Relaxed point defects in IrVO5 (Pnma)

Each is one defect in a periodic cell, named by the atoms that it adds and removes. Nearby atoms may have rearranged, and its site needn't be the most stable one. Unless it was free, the lattice is the bulk crystal's, which may come from another functional.

One V vacancy (Ir16O80V15, net moment 2 μB), relaxed in r2SCAN+U:
111
Lattice="0 10.8492 0 -11.6561 0 6.7719 11.6561 0 6.7719" pbc="T T T"
O 1.405 0.014 1.126
O 1.405 8.123 1.126
O 1.367 2.584 1.185
O 1.367 5.553 1.185
O -0.998 1.376 1.263
O -0.998 6.761 1.263
Ir 0.693 1.408 2.276
Ir 0.693 6.729 2.276
V -4.026 4.068 3.188
V -3.992 9.493 3.165
O 0.021 0.018 3.355
O 2.329 1.371 3.357
O -0.032 2.697 3.431
O -0.032 5.44 3.431
O 2.329 6.766 3.357
O 0.021 8.119 3.355
O -2.301 9.493 3.422
O -2.352 4.068 3.495
V 4.013 1.359 3.604
V 4.013 6.778 3.604
Ir -0.63 9.493 4.409
O -7.21 2.741 4.501
O 4.453 2.743 4.506
Ir -0.687 4.068 4.495
O -7.21 5.396 4.501
O 4.453 5.394 4.506
O -7.212 8.173 4.479
O 4.434 8.166 4.509
O -7.212 10.813 4.479
O 4.434 10.82 4.509
O -4.88 4.068 4.635
O 6.827 4.068 4.637
O -4.828 9.493 4.637
O 6.806 9.493 4.642
O 0.966 4.068 5.534
O 1.002 9.493 5.498
O -1.359 8.162 5.621
O -1.359 10.825 5.621
O -1.411 2.744 5.688
Ir 5.177 4.068 5.696
O -1.411 5.393 5.688
Ir -6.49 9.493 5.684
Ir 5.16 9.493 5.703
Ir -6.584 4.068 5.762
V -1.82 1.33 6.549
V -1.82 6.807 6.549
V 9.826 1.361 6.557
O -8.14 4.068 6.581
V 9.826 6.776 6.557
O 3.505 4.068 6.708
O -8.151 9.493 6.691
O 3.5 9.493 6.734
O -5.838 0.007 6.767
O 5.823 0.002 6.778
O -3.507 1.314 6.8
O 8.149 1.357 6.819
O -5.818 2.726 6.792
O 5.835 2.714 6.772
O -5.818 5.411 6.792
O 5.835 5.423 6.772
O -3.507 6.823 6.8
O 8.149 6.78 6.819
O -5.838 8.13 6.767
O 5.823 8.135 6.778
V 1.83 4.068 6.995
V -9.829 9.493 6.986
V 1.825 9.493 6.981
Ir -5.15 1.355 7.838
Ir 6.491 1.358 7.849
Ir -5.15 6.782 7.838
Ir 6.491 6.779 7.849
O 1.388 0.025 7.903
O 1.405 2.674 7.885
O 1.405 5.463 7.885
O 1.388 8.112 7.903
O -0.985 1.323 8.026
O -0.985 6.814 8.026
O -6.798 1.361 8.907
O 4.834 1.363 8.894
O -6.798 6.776 8.907
O 4.834 6.774 8.894
O -4.451 0.027 9.025
O 7.222 0.028 9.038
O -4.387 2.674 9.026
O 7.222 2.677 9.043
O -4.387 5.463 9.026
O 7.222 5.46 9.043
O -4.451 8.11 9.025
O 7.222 8.109 9.038
Ir 0.66 1.351 9.082
Ir 0.66 6.786 9.082
V -3.98 4.068 9.936
V -4.013 9.493 9.945
O 2.322 1.35 10.104
O 0.01 2.723 10.133
O 0.01 5.414 10.133
O 2.322 6.787 10.104
O -0.01 0.002 10.163
O -2.315 4.068 10.241
O -0.01 8.134 10.163
O -2.343 9.493 10.216
V 4.004 1.357 10.371
V 4.004 6.78 10.371
Ir -0.674 9.493 11.246
Ir -0.581 4.068 11.275
O 0.854 4.068 12.298
O 0.974 9.493 12.29
O -1.414 2.741 12.41
O -1.414 5.396 12.41
O -1.406 8.173 12.44
O -1.406 10.813 12.44
